Relaxed surfaces of SrLaIr4 (R-3m)

Miller indices refer to the conventional cell with roughly a = 5.4 Å, c = 26.7 Å. A slab's termination, or an adsorbate's site, needn't be the most stable one. Unless it was free, the lattice is the bulk crystal's, which may come from another functional.

A (0001) slab with Ir2LaSr3 beyond the crystal's formula (Ir30La8Sr10), relaxed in r2SCAN:
48
Lattice="5.4466 0 0 0 9.4338 0 0 0 34.4669" pbc="T T F"
Sr 0 9.249 8.062
Sr 2.723 2.119 8.83
Sr 0 5.779 8.844
Ir 0 1.563 10.534
Ir 2.723 6.233 10.583
Ir 1.423 8.556 10.578
Ir 4.023 8.556 10.578
Ir 1.31 3.874 10.757
Ir 4.136 3.874 10.757
La 2.723 1.521 12.202
La 0 6.303 12.224
Ir 0 9.405 12.69
Ir 2.723 4.741 12.809
La 2.723 7.842 13.422
La 0 3.128 13.483
Ir 1.369 0.776 14.952
Ir 4.077 0.776 14.952
Ir 2.723 3.136 14.991
Ir 1.347 5.51 15.009
Ir 4.1 5.51 15.009
Ir 0 7.857 14.962
Sr 0 3.137 16.741
Sr 2.723 7.863 16.743
Ir 2.723 1.562 17.211
Ir 0 6.299 17.256
Sr 2.723 4.725 17.726
Sr 0 9.432 17.724
Ir 2.723 0.004 19.505
Ir 1.377 2.351 19.458
Ir 4.07 2.351 19.458
Ir 0 4.726 19.475
Ir 1.354 7.086 19.515
Ir 4.092 7.086 19.515
La 0 0.019 21.045
La 2.723 4.734 20.984
Ir 0 3.12 21.658
Ir 2.723 7.89 21.777
La 2.723 1.559 22.242
La 0 6.34 22.265
Ir 1.413 3.987 23.71
Ir 4.034 3.987 23.71
Ir 0 1.628 23.884
Ir 2.723 6.298 23.933
Ir 1.3 8.739 23.889
Ir 4.146 8.739 23.889
Sr 2.723 2.083 25.623
Sr 0 5.743 25.637
Sr 2.723 8.047 26.405

A (0001) slab with Ir3LaSr beyond the crystal's formula (Ir15La4Sr4), relaxed in r2SCAN:
23
Lattice="5.4466 0 0 -2.7233 4.7169 0 0 0 32.4291" pbc="T T F"
Sr 0 0 7.839
Ir 2.723 0.033 9.602
Ir 1.39 2.342 9.602
Ir 4.057 2.342 9.602
La 0 0 11.207
Ir 0 3.145 11.728
La 2.723 1.572 12.412
Ir 0 1.565 13.961
Ir -1.368 3.934 13.961
Ir 1.368 3.934 13.961
Sr 2.723 1.572 15.717
Ir 0 0 16.215
Sr 0 3.145 16.712
Ir 1.355 0.783 18.468
Ir 4.091 0.783 18.468
Ir 2.723 3.152 18.468
La 0 3.145 20.017
Ir 2.723 1.572 20.701
La 0 0 21.222
Ir -1.333 2.375 22.828
Ir 1.333 2.375 22.828
Ir 0 4.684 22.828
Sr 0 0 24.59

A (0001) slab with LaSr3 beyond the crystal's formula (Ir28La8Sr10), relaxed in r2SCAN:
46
Lattice="5.4466 0 0 0 9.4338 0 0 0 34.4669" pbc="T T F"
Sr 2.723 5.367 8.082
Sr 0 2.835 8.849
Sr 0 8.077 9.279
Ir 2.723 3.15 10.611
Ir 1.26 5.418 10.593
Ir 4.187 5.418 10.593
Ir 1.387 0.907 10.759
Ir 4.06 0.907 10.759
La 2.723 7.877 11.988
La 0 3.191 12.299
Ir 0 0.077 12.795
Ir 2.723 4.714 12.756
La 0 6.355 13.384
La 2.723 1.556 13.513
Ir 2.723 6.318 14.937
Ir 0 1.583 14.985
Ir 1.34 3.956 14.972
Ir 4.107 3.956 14.972
Ir 1.373 8.617 14.968
Ir 4.073 8.617 14.968
Sr 0 6.297 16.731
Sr 2.723 1.569 16.767
Ir 0 3.145 17.233
Ir 2.723 7.861 17.233
Sr 2.723 4.72 17.7
Sr 0 9.426 17.736
Ir 1.34 2.333 19.495
Ir 4.107 2.333 19.495
Ir 0 4.706 19.482
Ir 1.373 7.106 19.499
Ir 4.073 7.106 19.499
Ir 2.723 9.405 19.53
La 2.723 4.734 20.954
La 0 9.368 21.083
Ir 2.723 1.575 21.711
Ir 0 6.213 21.672
La 0 3.098 22.168
La 2.723 7.846 22.479
Ir 1.387 5.382 23.708
Ir 4.06 5.382 23.708
Ir 1.26 0.872 23.874
Ir 4.187 0.872 23.874
Ir 2.723 3.139 23.856
Sr 0 7.646 25.188
Sr 0 3.454 25.618
Sr 2.723 0.922 26.385

A (0001) slab with Sr2 beyond the crystal's formula (Ir32La8Sr10), relaxed in r2SCAN:
50
Lattice="5.4466 0 0 0 9.4338 0 0 0 34.4669" pbc="T T F"
Sr 0 9.2 7.736
Ir 2.723 7.824 8.481
Sr 0 5.802 8.67
Sr 2.723 1.835 8.885
Ir 2.723 6.186 10.471
Ir 1.357 8.603 10.533
Ir 4.09 8.603 10.533
Ir 0 1.566 10.58
Ir 1.309 3.886 10.719
Ir 4.138 3.886 10.719
La 2.723 1.53 12.228
La 0 6.309 12.162
Ir 0 0.018 12.736
Ir 2.723 4.71 12.794
La 2.723 7.83 13.361
La 0 3.146 13.474
Ir 1.367 0.766 14.98
Ir 4.08 0.766 14.98
Ir 2.723 3.138 14.996
Ir 1.343 5.501 14.992
Ir 4.103 5.501 14.992
Ir 0 7.862 14.978
Sr 0 3.135 16.745
Sr 2.723 7.858 16.714
Ir 2.723 1.561 17.231
Ir 0 6.301 17.236
Sr 2.723 4.727 17.722
Sr 0 0.004 17.753
Ir 2.723 0 19.489
Ir 1.38 2.36 19.475
Ir 4.066 2.36 19.475
Ir 0 4.723 19.47
Ir 1.356 7.095 19.487
Ir 4.09 7.095 19.487
La 2.723 4.716 20.993
La 0 0.032 21.106
Ir 0 3.151 21.673
Ir 2.723 7.843 21.731
La 0 6.332 22.239
La 2.723 1.553 22.305
Ir 1.414 3.975 23.748
Ir 4.032 3.975 23.748
Ir 2.723 6.295 23.887
Ir 1.367 8.692 23.934
Ir 4.08 8.692 23.934
Ir 0 1.675 23.996
Sr 0 6.026 25.582
Sr 2.723 2.059 25.797
Ir 0 0.038 25.986
Sr 2.723 8.095 26.731

A (0001) slab with Ir6La4 beyond the crystal's formula (Ir30La10Sr6), relaxed in r2SCAN:
46
Lattice="5.4466 0 0 0 9.4338 0 0 0 32.4291" pbc="T T F"
Sr 2.723 4.72 7.831
La 0 9.422 8.108
Ir 2.723 0.029 9.577
Ir 1.379 2.318 9.583
Ir 4.068 2.318 9.583
Ir 0 4.756 9.605
Ir 1.325 7.084 9.585
Ir 4.121 7.084 9.585
La 2.723 4.724 11.189
La 0 9.426 11.349
Ir 0 3.14 11.717
Ir 2.723 7.864 11.723
La 2.723 1.585 12.415
La 0 6.274 12.413
Ir 1.372 3.93 13.945
Ir 4.075 3.93 13.945
Ir 0 1.574 13.978
Ir 2.723 6.282 13.952
Ir 1.368 8.648 13.98
Ir 4.079 8.648 13.98
Sr 2.723 1.572 15.723
Sr 0 6.289 15.707
Ir 2.723 4.719 16.206
Ir 0 9.432 16.223
Sr 0 3.145 16.706
Sr 2.723 7.862 16.723
Ir 1.356 5.503 18.449
Ir 4.091 5.503 18.449
Ir 1.352 0.787 18.484
Ir 4.095 0.787 18.484
Ir 2.723 3.143 18.451
Ir 0 7.869 18.477
La 0 3.132 20.014
La 2.723 7.877 20.017
Ir 2.723 1.577 20.712
Ir 0 6.287 20.706
La 2.723 4.724 21.08
La 0 9.427 21.24
Ir 1.345 2.399 22.846
Ir 4.102 2.399 22.846
Ir 1.398 7.067 22.844
Ir 4.049 7.067 22.844
Ir 2.723 9.395 22.824
Ir 0 4.687 22.852
La 2.723 4.729 24.321
Sr 0 9.431 24.598

A (0001) slab with Ir7La4 beyond the crystal's formula (Ir15La6Sr2), relaxed in r2SCAN:
23
Lattice="5.4466 0 0 -2.7233 4.7169 0 0 0 32.4291" pbc="T T F"
La 0 0 8.096
Ir 2.723 0.031 9.57
Ir 1.388 2.343 9.57
Ir 4.059 2.343 9.57
La 0 0 11.323
Ir 0 3.145 11.713
La 2.723 1.572 12.413
Ir 0 1.574 13.964
Ir -1.36 3.93 13.964
Ir 1.36 3.93 13.964
Sr 2.723 1.572 15.714
Ir 0 0 16.215
Sr 0 3.145 16.715
Ir 1.363 0.787 18.465
Ir 4.084 0.787 18.465
Ir 2.723 3.143 18.465
La 0 3.145 20.016
Ir 2.723 1.572 20.716
La 0 0 21.106
Ir -1.335 2.374 22.859
Ir 1.335 2.374 22.859
Ir 0 4.686 22.859
La 0 0 24.333
